Relaxed point defects in In2C3N6 (P6322)

Each is one defect in a periodic cell, named by the atoms that it adds and removes. Nearby atoms may have rearranged, and its site needn't be the most stable one. Unless it was free, the lattice is the bulk crystal's, which may come from another functional.

In in place of one N atom (C18In13N35, charge +4), loosely relaxed in r2SCAN:
66
Lattice="0 0 9.6314 9.1235 5.2674 0 0 10.5349 0" pbc="T T T"
C 2.049 3.69 0.023
C 1.849 10.526 0.049
C 5.221 12.113 0.046
C 8.243 14.026 0.028
C 8.243 10.999 0.525
N 4.893 4.901 1.118
N 4.825 9.057 1.08
N 1.741 3.916 1.2
N 1.982 7.038 1.201
N 8.427 7.053 1.159
N 1.786 10.184 1.232
N 5.519 12.241 1.242
N 8.066 14.016 1.263
In 6.039 3.533 2.414
In 3.104 5.198 2.359
In 9.089 5.321 2.387
In 3.005 8.733 2.364
In 5.835 10.483 2.425
In 9.093 12.278 2.355
In 0.051 3.37 2.458
N 7.265 9.183 3.415
N 0.899 5.265 3.49
N 3.64 6.967 3.528
N 0.987 8.672 3.521
N 4.21 3.74 3.629
N 7.288 4.914 3.574
N 7.129 12.285 3.621
N 0.671 1.718 3.672
N 4.083 10.18 3.652
C 6.987 8.953 4.611
C 1.031 5.424 4.729
C 3.971 6.851 4.713
C 3.965 3.584 4.825
C 7.263 5.254 4.759
C 0.817 8.715 4.757
C 4.093 10.517 4.835
C 7.233 12.09 4.842
C 0.96 1.611 4.864
N 6.687 8.787 5.777
N 1.199 5.601 5.913
N 7.309 5.587 5.932
N 4.256 6.69 5.889
N 0.616 8.775 5.95
N 1.219 1.449 6.041
N 3.684 3.473 6.009
N 4.164 10.863 6.003
N 7.338 11.864 6.043
In 6.106 7.011 7.128
In 5.978 10.492 7.136
In -0.001 0.042 7.229
In 3.108 5.256 7.18
In 0.042 7.046 7.231
In 3.036 1.773 7.3
N 4.898 5.633 8.41
N 1.872 6.728 8.399
N 7.912 6.715 8.418
N 5.581 8.793 8.393
N 2.399 3.547 8.497
N 1.846 10.85 8.503
N 4.961 11.958 8.498
N 8.456 14.033 8.468
N 8.149 10.989 8.983
C 5.182 8.907 9.549
C 4.931 5.266 9.575
C 1.938 6.904 9.598
C 8.159 6.918 9.596

In in place of one N atom (C18In13N35, charge -2), loosely relaxed in r2SCAN:
66
Lattice="0 0 9.6314 9.1235 5.2674 0 0 10.5349 0" pbc="T T T"
C 2.283 3.602 0.041
C 4.968 5.365 0.041
C 2.118 6.932 0.007
N 8.543 7.001 1.054
N 4.721 8.927 1.102
N 1.783 10.156 1.107
N 5.237 12.587 1.1
N 7.841 14.476 1.057
N 2.067 3.757 1.224
N 4.941 5.146 1.239
N 2.298 6.978 1.22
In 8.719 11.697 2.233
In 9.107 5.332 2.347
In 6.069 10.374 2.34
In 6.048 3.563 2.392
In 3.049 5.252 2.448
In 2.988 8.767 2.395
In 8.949 8.822 2.388
N 7.29 5.03 3.527
N 0.636 1.763 3.586
N 6.861 8.414 3.648
N 1.144 9.132 3.576
N 4.071 10.286 3.559
N 4.299 3.944 3.665
N 3.591 7.068 3.663
N 1.483 4.763 3.893
N 6.546 12.662 3.955
C 7.265 5.301 4.718
C 0.959 1.631 4.752
C 4.052 3.698 4.834
C 3.946 6.901 4.821
C 6.845 8.594 4.839
C 0.933 8.934 4.761
C 4.102 10.54 4.753
C 1.322 5.141 5.026
C 6.906 12.397 5.068
N 1.249 1.453 5.936
N 7.289 5.561 5.913
N 0.696 8.769 5.949
N 4.201 10.813 5.946
N 3.779 3.515 6.011
N 4.262 6.662 5.978
N 6.819 8.755 6.082
N 1.201 5.479 6.212
N 7.261 11.997 6.194
In 0.034 0.032 7.117
In 0.05 7.017 7.178
In 6.102 7.016 7.195
In 6.036 10.475 7.192
In 3.089 12.293 7.18
In 3.095 5.246 7.29
N 7.955 6.681 8.339
N 1.931 6.859 8.435
N 5.317 8.726 8.376
N 1.858 10.839 8.392
N 4.896 11.923 8.401
N 8.516 14.053 8.378
N 2.482 3.477 8.458
N 4.955 5.578 8.462
N 7.899 10.67 8.566
C 8.233 6.857 9.521
C 8.149 14.244 9.53
C 4.975 8.792 9.551
C 1.854 10.501 9.566
C 8.469 10.821 9.588
C 5.074 12.314 9.564

In in place of one N atom (C18In13N35, charge +3, atomic moments summing to 0.7 μB), loosely relaxed in r2SCAN:
66
Lattice="0 0 9.6314 9.1235 5.2674 0 0 10.5349 0" pbc="T T T"
C 2.044 3.686 0.009
C 1.862 10.518 0.028
C 5.131 12.162 0.039
C 8.198 14.068 0
C 7.806 10.718 0.487
N 4.892 4.94 1.139
N 4.863 9.052 1.07
N 1.737 3.936 1.179
N 2.123 7.047 1.215
N 8.444 7.054 1.16
N 1.803 10.185 1.211
N 5.384 12.293 1.238
N 8.002 14.107 1.226
In 5.983 10.498 2.332
In 6.015 3.528 2.414
In 3.097 5.23 2.382
In 9.093 5.309 2.373
In 0.013 7.027 2.378
In 3.067 8.79 2.369
In 0.081 3.379 2.467
N 7.319 9.166 3.447
N 1.03 8.765 3.516
N 4.211 3.777 3.636
N 7.285 4.906 3.582
N 1.058 5.152 3.562
N 3.672 7.015 3.556
N 4.206 10.206 3.609
N 6.984 12.266 3.635
N 0.701 1.693 3.656
C 7.034 8.951 4.639
C 3.986 6.882 4.739
C 0.976 1.59 4.85
C 3.965 3.604 4.827
C 7.262 5.249 4.764
C 1.114 5.329 4.795
C 0.862 8.771 4.754
C 4.176 10.54 4.791
C 7.132 12.096 4.854
N 6.719 8.796 5.805
N 7.309 5.588 5.936
N 4.26 6.695 5.915
N 0.655 8.776 5.948
N 1.22 1.438 6.032
N 3.689 3.478 6.01
N 1.192 5.551 5.987
N 4.206 10.877 5.965
N 7.311 11.896 6.054
In 6.105 7.018 7.128
In 0.003 0.025 7.227
In 3.101 5.255 7.198
In 0.031 7.031 7.229
In 5.998 10.514 7.174
In 3.039 1.757 7.268
N 4.905 5.628 8.42
N 1.854 6.714 8.429
N 7.914 6.718 8.422
N 5.515 8.779 8.356
N 8.448 14.025 8.443
N 2.399 3.522 8.488
N 1.854 10.838 8.48
N 4.913 11.977 8.483
N 7.937 10.899 8.955
C 5.165 8.892 9.527
C 4.931 5.283 9.591
C 2.001 6.902 9.62
C 8.168 6.919 9.599
